Relaxed surfaces of TaMoHf2C4 (R-3m)

Miller indices refer to the conventional cell with roughly a = 3.2 Å, c = 31.2 Å. A slab's termination, or an adsorbate's site, needn't be the most stable one. Unless it was free, the lattice is the bulk crystal's, which may come from another functional.

A (01-18) slab (16 C, 8 Hf, 4 Mo and 4 Ta atoms), relaxed in r2SCAN:
32
Lattice="3.1886 0 0 0 12.783 0 0 0 21.8587" pbc="T T F"
C 0 0.103 7.528
C 0 3.205 7.514
C 0 6.522 7.547
C 0 9.547 7.509
Hf 1.594 4.896 7.605
Hf 1.594 11.199 7.572
Ta 1.594 1.652 7.686
Mo 1.594 8.021 7.785
C 1.594 1.642 9.735
C 1.594 8.003 9.742
Ta 0 0.026 9.838
C 1.594 4.92 9.787
Hf 0 9.67 9.836
C 1.594 11.26 9.767
Hf 0 3.313 9.861
Mo 0 6.412 9.871
Hf 1.594 1.636 12.023
Mo 1.594 4.894 11.987
Hf 1.594 7.993 11.998
Ta 1.594 11.279 12.02
C 0 0.046 12.092
C 0 3.302 12.117
C 0 6.386 12.072
C 0 9.663 12.124
Mo 0 3.284 14.073
Ta 0 9.654 14.173
Hf 0 0.107 14.286
C 1.594 4.783 14.312
Hf 0 6.41 14.253
C 1.594 8.1 14.344
C 1.594 11.203 14.331
C 1.594 1.759 14.35

A (01-18) slab with H added as an adsorbate (32 C, 1 H, 16 Hf, 8 Mo and 8 Ta atoms), relaxed in r2SCAN with the first 32 atoms held:
65
Lattice="6.3773 0 0 0 12.783 0 0 0 21.8587" pbc="T T F"
C 0 0.103 6.278
C 3.189 0.103 6.278
C 0 3.205 6.264
C 3.189 3.205 6.264
C 0 6.522 6.297
C 3.189 6.522 6.297
C 0 9.547 6.259
C 3.189 9.547 6.259
Hf 1.594 11.199 6.322
Hf 4.783 11.199 6.322
Ta 1.594 1.652 6.436
Ta 4.783 1.652 6.436
Hf 1.594 4.896 6.355
Hf 4.783 4.896 6.355
Mo 1.594 8.021 6.535
Mo 4.783 8.021 6.535
C 1.594 1.642 8.485
C 4.783 1.642 8.485
C 1.594 4.92 8.537
C 4.783 4.92 8.537
C 1.594 8.003 8.492
C 4.783 8.003 8.492
C 1.594 11.26 8.517
C 4.783 11.26 8.517
Ta 0 0.026 8.588
Ta 3.189 0.026 8.588
Hf 0 3.313 8.611
Hf 3.189 3.313 8.611
Mo 0 6.412 8.621
Mo 3.189 6.412 8.621
Hf 0 9.67 8.586
Hf 3.189 9.67 8.586
Mo 1.517 4.878 10.738
Mo 4.874 4.888 10.742
Hf 1.593 7.989 10.739
Hf 4.783 7.991 10.745
C 0.006 0.04 10.842
C 3.184 0.04 10.842
Hf 4.787 1.625 10.755
Hf 1.591 1.653 10.809
C 6.37 3.277 10.839
C 0.001 6.414 10.826
C 3.189 6.361 10.811
Ta 1.596 11.274 10.764
Ta 4.783 11.272 10.759
C 3.202 3.325 10.855
C 0.001 9.662 10.871
C 3.188 9.658 10.868
Mo 3.334 3.329 12.794
Mo 6.236 3.337 12.802
Ta 3.19 9.63 12.92
Ta 6.375 9.638 12.919
Hf 3.215 0.053 13.016
Hf 6.357 0.054 13.016
Hf 0.006 6.428 13.019
Hf 3.18 6.401 12.985
C 4.784 1.76 13.125
C 1.584 4.756 13.081
C 4.784 4.83 13.079
C 1.595 8.099 13.097
C 4.782 8.107 13.09
C 1.597 11.201 13.089
C 4.785 11.195 13.088
C 1.605 1.77 13.169
H 1.557 1.781 14.281

A (01-18) slab (32 C, 16 Hf, 8 Mo and 8 Ta atoms), relaxed in r2SCAN with the first 32 atoms held:
64
Lattice="6.3773 0 0 0 12.783 0 0 0 21.8587" pbc="T T F"
C 0 0.103 6.278
C 3.189 0.103 6.278
C 0 3.205 6.264
C 3.189 3.205 6.264
C 0 6.522 6.297
C 3.189 6.522 6.297
C 0 9.547 6.259
C 3.189 9.547 6.259
Hf 1.594 11.199 6.322
Hf 4.783 11.199 6.322
Ta 1.594 1.652 6.436
Ta 4.783 1.652 6.436
Hf 1.594 4.896 6.355
Hf 4.783 4.896 6.355
Mo 1.594 8.021 6.535
Mo 4.783 8.021 6.535
C 1.594 1.642 8.485
C 4.783 1.642 8.485
C 1.594 4.92 8.537
C 4.783 4.92 8.537
C 1.594 8.003 8.492
C 4.783 8.003 8.492
C 1.594 11.26 8.517
C 4.783 11.26 8.517
Ta 0 0.026 8.588
Ta 3.189 0.026 8.588
Hf 0 3.313 8.611
Hf 3.189 3.313 8.611
Mo 0 6.412 8.621
Mo 3.189 6.412 8.621
Hf 0 9.67 8.586
Hf 3.189 9.67 8.586
Mo 1.485 4.891 10.737
Mo 4.893 4.891 10.738
Hf 1.593 7.999 10.748
Hf 4.785 8 10.748
C 0 0.046 10.841
C 3.189 0.044 10.84
Hf 1.589 1.636 10.768
Hf 4.788 1.636 10.768
C 0 3.274 10.841
C 0 6.43 10.831
C 3.189 6.36 10.813
Ta 1.593 11.28 10.77
Ta 4.784 11.279 10.77
C 3.188 3.323 10.867
C 0 9.671 10.876
C 3.189 9.665 10.871
Mo 0.001 3.306 12.817
Mo 3.187 3.276 12.812
Ta 3.189 9.649 12.925
Ta 0 9.663 12.925
Hf 0 0.114 13.038
Hf 3.189 0.104 13.033
Hf 0 6.436 13.025
Hf 3.189 6.392 12.98
C 1.603 1.768 13.101
C 4.774 1.767 13.1
C 1.584 4.789 13.067
C 4.794 4.789 13.065
C 1.596 8.107 13.096
C 4.781 8.107 13.096
C 1.594 11.208 13.085
C 4.783 11.208 13.085

A (01-18) slab with N added as an adsorbate (32 C, 16 Hf, 8 Mo, 1 N and 8 Ta atoms), relaxed in r2SCAN with the first 32 atoms held:
65
Lattice="6.3773 0 0 0 12.783 0 0 0 21.8587" pbc="T T F"
C 0 0.103 6.278
C 3.189 0.103 6.278
C 0 3.205 6.264
C 3.189 3.205 6.264
C 0 6.522 6.297
C 3.189 6.522 6.297
C 0 9.547 6.259
C 3.189 9.547 6.259
Hf 1.594 11.199 6.322
Hf 4.783 11.199 6.322
Ta 1.594 1.652 6.436
Ta 4.783 1.652 6.436
Hf 1.594 4.896 6.355
Hf 4.783 4.896 6.355
Mo 1.594 8.021 6.535
Mo 4.783 8.021 6.535
C 1.594 1.642 8.485
C 4.783 1.642 8.485
C 1.594 4.92 8.537
C 4.783 4.92 8.537
C 1.594 8.003 8.492
C 4.783 8.003 8.492
C 1.594 11.26 8.517
C 4.783 11.26 8.517
Ta 0 0.026 8.588
Ta 3.189 0.026 8.588
Hf 0 3.313 8.611
Hf 3.189 3.313 8.611
Mo 0 6.412 8.621
Mo 3.189 6.412 8.621
Hf 0 9.67 8.586
Hf 3.189 9.67 8.586
Mo 1.594 4.914 10.64
Mo 4.783 4.942 10.729
Ta 1.594 11.285 10.747
C 3.191 0.055 10.834
C 6.375 0.055 10.834
Hf 1.594 1.662 10.777
Hf 4.783 1.663 10.763
C 0.001 6.396 10.843
C 3.188 6.396 10.843
Hf 1.594 7.987 10.78
Hf 4.783 8.002 10.758
Ta 4.783 11.291 10.76
C 0.01 3.328 10.868
C 3.179 3.328 10.868
C 3.19 9.681 10.866
C 6.376 9.681 10.866
Mo 3.244 3.234 12.842
Mo 6.322 3.234 12.842
Ta 0.009 9.69 12.917
Ta 3.179 9.69 12.917
Hf 0.004 0.106 13.027
Hf 3.185 0.106 13.027
C 1.594 8.172 13.049
C 1.594 1.759 13.093
C 4.783 1.768 13.123
C 4.783 4.8 13.088
Hf 3.219 6.463 13.081
Hf 6.347 6.463 13.081
C 4.783 8.096 13.118
C 1.594 11.219 13.084
C 4.783 11.216 13.084
C 1.594 4.601 13.613
N 1.594 5.636 14.36

A (01-18) slab with N added as an adsorbate (32 C, 16 Hf, 8 Mo, 1 N and 8 Ta atoms), relaxed in r2SCAN with the first 32 atoms held:
65
Lattice="6.3773 0 0 0 12.783 0 0 0 21.8587" pbc="T T F"
C 0 0.103 6.278
C 3.189 0.103 6.278
C 0 3.205 6.264
C 3.189 3.205 6.264
C 0 6.522 6.297
C 3.189 6.522 6.297
C 0 9.547 6.259
C 3.189 9.547 6.259
Hf 1.594 11.199 6.322
Hf 4.783 11.199 6.322
Ta 1.594 1.652 6.436
Ta 4.783 1.652 6.436
Hf 1.594 4.896 6.355
Hf 4.783 4.896 6.355
Mo 1.594 8.021 6.535
Mo 4.783 8.021 6.535
C 1.594 1.642 8.485
C 4.783 1.642 8.485
C 1.594 4.92 8.537
C 4.783 4.92 8.537
C 1.594 8.003 8.492
C 4.783 8.003 8.492
C 1.594 11.26 8.517
C 4.783 11.26 8.517
Ta 0 0.026 8.588
Ta 3.189 0.026 8.588
Hf 0 3.313 8.611
Hf 3.189 3.313 8.611
Mo 0 6.412 8.621
Mo 3.189 6.412 8.621
Hf 0 9.67 8.586
Hf 3.189 9.67 8.586
Mo 1.49 4.876 10.74
Mo 4.853 4.908 10.702
Hf 1.593 7.992 10.744
Hf 4.787 7.999 10.747
C 0.011 0.041 10.845
C 3.186 0.046 10.827
Hf 4.804 1.646 10.773
Hf 1.587 1.661 10.768
C 6.365 3.303 10.84
C 3.18 6.371 10.812
C 6.374 6.428 10.827
Ta 1.588 11.278 10.765
Ta 4.79 11.291 10.76
C 3.193 3.329 10.854
C 0.002 9.671 10.872
C 3.19 9.664 10.87
Mo 3.353 3.29 12.815
Mo 6.294 3.395 12.867
Ta 3.193 9.639 12.922
Ta 0 9.651 12.922
Hf 3.231 0.044 13.006
C 4.696 1.757 13.05
Hf 3.171 6.4 12.983
Hf 0 6.45 13.023
Hf 0.001 0.063 13.071
C 1.574 4.754 13.117
C 4.791 4.822 13.056
C 1.597 8.1 13.09
C 4.783 8.104 13.092
C 1.6 11.202 13.087
C 4.793 11.192 13.098
C 1.707 1.794 13.408
N 0.67 1.906 14.182

A (01-18) slab (32 C, 16 Hf, 8 Mo and 8 Ta atoms), relaxed in r2SCAN with the first 32 atoms held:
64
Lattice="6.3773 0 0 0 12.783 0 0 0 21.8587" pbc="T T F"
C 0 0.103 6.278
C 3.189 0.103 6.278
C 0 3.205 6.264
C 3.189 3.205 6.264
C 0 6.522 6.297
C 3.189 6.522 6.297
C 0 9.547 6.259
C 3.189 9.547 6.259
Hf 1.594 11.199 6.322
Hf 4.783 11.199 6.322
Ta 1.594 1.652 6.436
Ta 4.783 1.652 6.436
Hf 1.594 4.896 6.355
Hf 4.783 4.896 6.355
Mo 1.594 8.021 6.535
Mo 4.783 8.021 6.535
C 1.594 1.642 8.485
C 4.783 1.642 8.485
C 1.594 4.92 8.537
C 4.783 4.92 8.537
C 1.594 8.003 8.492
C 4.783 8.003 8.492
C 1.594 11.26 8.517
C 4.783 11.26 8.517
Ta 0 0.026 8.588
Ta 3.189 0.026 8.588
Hf 0 3.313 8.611
Hf 3.189 3.313 8.611
Mo 0 6.412 8.621
Mo 3.189 6.412 8.621
Hf 0 9.67 8.586
Hf 3.189 9.67 8.586
Mo 1.594 4.896 10.732
Mo 4.783 4.893 10.733
Hf 1.594 7.991 10.748
Hf 4.783 7.991 10.748
C 0 0.041 10.841
C 3.189 0.041 10.841
Hf 1.594 1.634 10.771
Hf 4.783 1.636 10.772
C 0 6.381 10.821
C 3.189 6.381 10.821
Ta 1.594 11.275 10.768
Ta 4.783 11.275 10.768
C 0 3.3 10.866
C 3.188 3.3 10.866
C 0 9.662 10.873
C 3.189 9.662 10.873
Mo 0.002 3.282 12.82
Mo 3.187 3.282 12.82
Ta 0 9.648 12.923
Ta 3.189 9.648 12.923
Hf 0 0.101 13.038
Hf 3.188 0.101 13.038
Hf 0 6.406 13.003
Hf 3.189 6.406 13.003
C 1.594 1.753 13.104
C 4.783 1.755 13.104
C 1.594 4.781 13.066
C 4.783 4.78 13.064
C 1.594 8.097 13.096
C 4.783 8.097 13.096
C 1.594 11.199 13.084
C 4.783 11.199 13.084

A (01-18) slab with N added as an adsorbate (32 C, 16 Hf, 8 Mo, 1 N and 8 Ta atoms), relaxed in r2SCAN with the first 32 atoms held:
65
Lattice="6.3773 0 0 0 12.783 0 0 0 21.8587" pbc="T T F"
C 0 0.103 6.278
C 3.189 0.103 6.278
C 0 3.205 6.264
C 3.189 3.205 6.264
C 0 6.522 6.297
C 3.189 6.522 6.297
C 0 9.547 6.259
C 3.189 9.547 6.259
Hf 1.594 11.199 6.322
Hf 4.783 11.199 6.322
Ta 1.594 1.652 6.436
Ta 4.783 1.652 6.436
Hf 1.594 4.896 6.355
Hf 4.783 4.896 6.355
Mo 1.594 8.021 6.535
Mo 4.783 8.021 6.535
C 1.594 1.642 8.485
C 4.783 1.642 8.485
C 1.594 4.92 8.537
C 4.783 4.92 8.537
C 1.594 8.003 8.492
C 4.783 8.003 8.492
C 1.594 11.26 8.517
C 4.783 11.26 8.517
Ta 0 0.026 8.588
Ta 3.189 0.026 8.588
Hf 0 3.313 8.611
Hf 3.189 3.313 8.611
Mo 0 6.412 8.621
Mo 3.189 6.412 8.621
Hf 0 9.67 8.586
Hf 3.189 9.67 8.586
Mo 1.691 4.917 10.64
Mo 4.67 4.929 10.74
Ta 1.591 11.289 10.748
C 3.188 0.058 10.834
C 6.372 0.055 10.833
Hf 1.597 1.665 10.775
Hf 4.779 1.661 10.76
C 3.173 3.306 10.848
C 6.374 6.373 10.836
Hf 1.594 7.993 10.78
Hf 4.779 8.003 10.759
Ta 4.777 11.292 10.761
C 0.01 3.345 10.871
C 3.184 6.439 10.853
C 3.188 9.686 10.869
C 6.374 9.683 10.864
Mo 3.233 3.25 12.844
Mo 6.302 3.227 12.832
Ta 0.005 9.688 12.917
Ta 3.177 9.701 12.918
Hf -0.001 0.106 13.023
Hf 3.181 0.116 13.028
C 1.589 8.177 13.049
C 1.576 1.77 13.091
C 4.774 1.773 13.119
C 4.767 4.806 13.088
Hf 3.208 6.487 13.099
Hf 6.336 6.45 13.06
C 4.783 8.102 13.117
C 1.589 11.226 13.086
C 4.778 11.222 13.084
C 1.623 4.604 13.606
N 1.58 5.636 14.354

A (01-18) slab with N added as an adsorbate (32 C, 16 Hf, 8 Mo, 1 N and 8 Ta atoms), relaxed in r2SCAN with the first 32 atoms held:
65
Lattice="6.3773 0 0 0 12.783 0 0 0 21.8587" pbc="T T F"
C 0 0.103 6.278
C 3.189 0.103 6.278
C 0 3.205 6.264
C 3.189 3.205 6.264
C 0 6.522 6.297
C 3.189 6.522 6.297
C 0 9.547 6.259
C 3.189 9.547 6.259
Hf 1.594 11.199 6.322
Hf 4.783 11.199 6.322
Ta 1.594 1.652 6.436
Ta 4.783 1.652 6.436
Hf 1.594 4.896 6.355
Hf 4.783 4.896 6.355
Mo 1.594 8.021 6.535
Mo 4.783 8.021 6.535
C 1.594 1.642 8.485
C 4.783 1.642 8.485
C 1.594 4.92 8.537
C 4.783 4.92 8.537
C 1.594 8.003 8.492
C 4.783 8.003 8.492
C 1.594 11.26 8.517
C 4.783 11.26 8.517
Ta 0 0.026 8.588
Ta 3.189 0.026 8.588
Hf 0 3.313 8.611
Hf 3.189 3.313 8.611
Mo 0 6.412 8.621
Mo 3.189 6.412 8.621
Hf 0 9.67 8.586
Hf 3.189 9.67 8.586
Mo 1.49 4.924 10.629
Hf 4.781 1.648 10.745
Mo 4.919 4.918 10.742
C 0.005 0.051 10.838
C 3.185 0.051 10.838
Hf 1.578 1.69 10.801
C 3.193 6.373 10.809
Hf 1.592 7.995 10.769
Hf 4.795 8 10.759
Ta 1.599 11.292 10.759
Ta 4.789 11.285 10.768
C 0.006 3.295 10.861
C 3.185 3.347 10.865
C 0.011 6.443 10.857
C 0.005 9.681 10.876
C 3.194 9.678 10.873
Mo 3.324 3.269 12.818
Mo 6.232 3.204 12.899
Ta 0.012 9.682 12.928
Ta 3.198 9.67 12.928
Hf 0.012 0.101 13.035
Hf 3.18 0.113 13.03
C 4.754 4.811 12.994
Hf 3.234 6.433 12.981
C 1.594 1.826 13.147
C 4.79 1.761 13.103
Hf 0.011 6.468 13.101
C 1.603 8.123 13.1
C 4.8 8.108 13.109
C 1.599 11.219 13.094
C 4.786 11.217 13.087
C 1.754 4.815 13.691
N 0.673 4.639 14.318

A (01-18) slab (32 C, 16 Hf, 8 Mo and 8 Ta atoms), relaxed in HSE06+D4 with the first 32 atoms held:
64
Lattice="6.3773 0 0 0 12.783 0 0 0 21.8587" pbc="T T F"
C 0 0.103 6.278
C 3.189 0.103 6.278
C 0 3.205 6.264
C 3.189 3.205 6.264
C 0 6.522 6.297
C 3.189 6.522 6.297
C 0 9.547 6.259
C 3.189 9.547 6.259
Hf 1.594 11.199 6.322
Hf 4.783 11.199 6.322
Ta 1.594 1.652 6.436
Ta 4.783 1.652 6.436
Hf 1.594 4.896 6.355
Hf 4.783 4.896 6.355
Mo 1.594 8.021 6.535
Mo 4.783 8.021 6.535
C 1.594 1.642 8.485
C 4.783 1.642 8.485
C 1.594 4.92 8.537
C 4.783 4.92 8.537
C 1.594 8.003 8.492
C 4.783 8.003 8.492
C 1.594 11.26 8.517
C 4.783 11.26 8.517
Ta 0 0.026 8.588
Ta 3.189 0.026 8.588
Hf 0 3.313 8.611
Hf 3.189 3.313 8.611
Mo 0 6.412 8.621
Mo 3.189 6.412 8.621
Hf 0 9.67 8.586
Hf 3.189 9.67 8.586
Mo 1.478 4.903 10.703
Mo 4.899 4.903 10.704
Hf 1.592 7.995 10.732
Hf 4.785 7.996 10.732
C 0 0.054 10.826
C 3.189 0.051 10.823
Hf 1.588 1.645 10.754
Hf 4.789 1.646 10.754
C 0 3.292 10.82
C 0 6.433 10.803
C 3.189 6.355 10.78
Ta 1.594 11.287 10.757
Ta 4.783 11.287 10.757
C 3.188 3.333 10.854
C 0 9.679 10.856
C 3.189 9.672 10.851
Mo 0.001 3.34 12.771
Mo 3.187 3.264 12.773
Hf 3.189 6.377 12.943
Ta 3.189 9.647 12.895
Ta 0 9.67 12.895
Hf 0 0.135 13.013
Hf 3.189 0.111 13.01
C 1.576 4.786 13.024
C 4.801 4.786 13.022
Hf 0 6.445 12.991
C 1.612 1.792 13.067
C 4.764 1.79 13.066
C 1.596 8.114 13.061
C 4.781 8.114 13.061
C 1.593 11.212 13.057
C 4.785 11.212 13.057

A (01-18) slab with H added as an adsorbate (32 C, 1 H, 16 Hf, 8 Mo and 8 Ta atoms), relaxed in HSE06+D4 with the first 32 atoms held:
65
Lattice="6.3773 0 0 0 12.783 0 0 0 21.8587" pbc="T T F"
C 0 0.103 6.278
C 3.189 0.103 6.278
C 0 3.205 6.264
C 3.189 3.205 6.264
C 0 6.522 6.297
C 3.189 6.522 6.297
C 0 9.547 6.259
C 3.189 9.547 6.259
Hf 1.594 11.199 6.322
Hf 4.783 11.199 6.322
Ta 1.594 1.652 6.436
Ta 4.783 1.652 6.436
Hf 1.594 4.896 6.355
Hf 4.783 4.896 6.355
Mo 1.594 8.021 6.535
Mo 4.783 8.021 6.535
C 1.594 1.642 8.485
C 4.783 1.642 8.485
C 1.594 4.92 8.537
C 4.783 4.92 8.537
C 1.594 8.003 8.492
C 4.783 8.003 8.492
C 1.594 11.26 8.517
C 4.783 11.26 8.517
Ta 0 0.026 8.588
Ta 3.189 0.026 8.588
Hf 0 3.313 8.611
Hf 3.189 3.313 8.611
Mo 0 6.412 8.621
Mo 3.189 6.412 8.621
Hf 0 9.67 8.586
Hf 3.189 9.67 8.586
Hf 4.787 1.624 10.734
Mo 1.509 4.901 10.699
Mo 4.903 4.914 10.699
Hf 1.593 7.988 10.725
Hf 4.785 7.991 10.732
Ta 4.782 11.277 10.749
C 0.008 0.048 10.824
C 3.183 0.048 10.825
Hf 1.589 1.67 10.808
C 3.217 3.347 10.841
C 6.361 3.292 10.816
C 0.005 6.427 10.8
C 3.191 6.362 10.78
Ta 1.597 11.282 10.752
C 0.001 9.669 10.855
C 3.188 9.666 10.851
Mo 3.371 3.346 12.747
Mo 6.2 3.358 12.753
Hf 3.18 6.395 12.945
Ta 3.19 9.631 12.895
Ta 6.375 9.64 12.894
Hf 3.215 0.062 12.992
Hf 6.36 0.061 12.992
C 1.581 4.741 13.034
C 4.789 4.848 13.025
Hf 0.01 6.429 12.987
C 1.611 1.808 13.127
C 4.792 1.782 13.089
C 1.598 8.11 13.065
C 4.785 8.12 13.057
C 1.599 11.212 13.066
C 4.788 11.203 13.065
H 1.504 1.89 14.229

A (01-18) slab with N added as an adsorbate (32 C, 16 Hf, 8 Mo, 1 N and 8 Ta atoms), relaxed in HSE06+D4 with the first 32 atoms held:
65
Lattice="6.3773 0 0 0 12.783 0 0 0 21.8587" pbc="T T F"
C 0 0.103 6.278
C 3.189 0.103 6.278
C 0 3.205 6.264
C 3.189 3.205 6.264
C 0 6.522 6.297
C 3.189 6.522 6.297
C 0 9.547 6.259
C 3.189 9.547 6.259
Hf 1.594 11.199 6.322
Hf 4.783 11.199 6.322
Ta 1.594 1.652 6.436
Ta 4.783 1.652 6.436
Hf 1.594 4.896 6.355
Hf 4.783 4.896 6.355
Mo 1.594 8.021 6.535
Mo 4.783 8.021 6.535
C 1.594 1.642 8.485
C 4.783 1.642 8.485
C 1.594 4.92 8.537
C 4.783 4.92 8.537
C 1.594 8.003 8.492
C 4.783 8.003 8.492
C 1.594 11.26 8.517
C 4.783 11.26 8.517
Ta 0 0.026 8.588
Ta 3.189 0.026 8.588
Hf 0 3.313 8.611
Hf 3.189 3.313 8.611
Mo 0 6.412 8.621
Mo 3.189 6.412 8.621
Hf 0 9.67 8.586
Hf 3.189 9.67 8.586
Mo 1.706 4.93 10.607
Hf 4.78 1.679 10.746
Mo 4.663 4.955 10.683
Hf 4.778 8.006 10.747
Ta 1.588 11.297 10.733
Ta 4.777 11.304 10.744
C 3.187 0.071 10.818
C 6.372 0.067 10.816
Hf 1.597 1.677 10.761
C 3.177 3.326 10.825
C 0.007 3.364 10.847
C 3.185 6.449 10.826
C 6.375 6.375 10.804
Hf 1.595 7.995 10.765
C 3.188 9.7 10.849
C 6.373 9.695 10.844
Mo 6.261 3.246 12.784
Mo 3.255 3.279 12.804
Ta 0.003 9.702 12.888
Ta 3.173 9.717 12.889
Hf 3.181 0.143 13.007
Hf 6.376 0.128 13.001
Hf 6.333 6.452 13.024
C 1.588 8.187 13.022
C 1.565 1.814 13.063
C 4.769 1.794 13.096
C 4.765 4.814 13.05
Hf 3.21 6.497 13.063
C 4.783 8.111 13.08
C 1.589 11.236 13.06
C 4.777 11.229 13.058
C 1.644 4.587 13.573
N 1.578 5.628 14.294
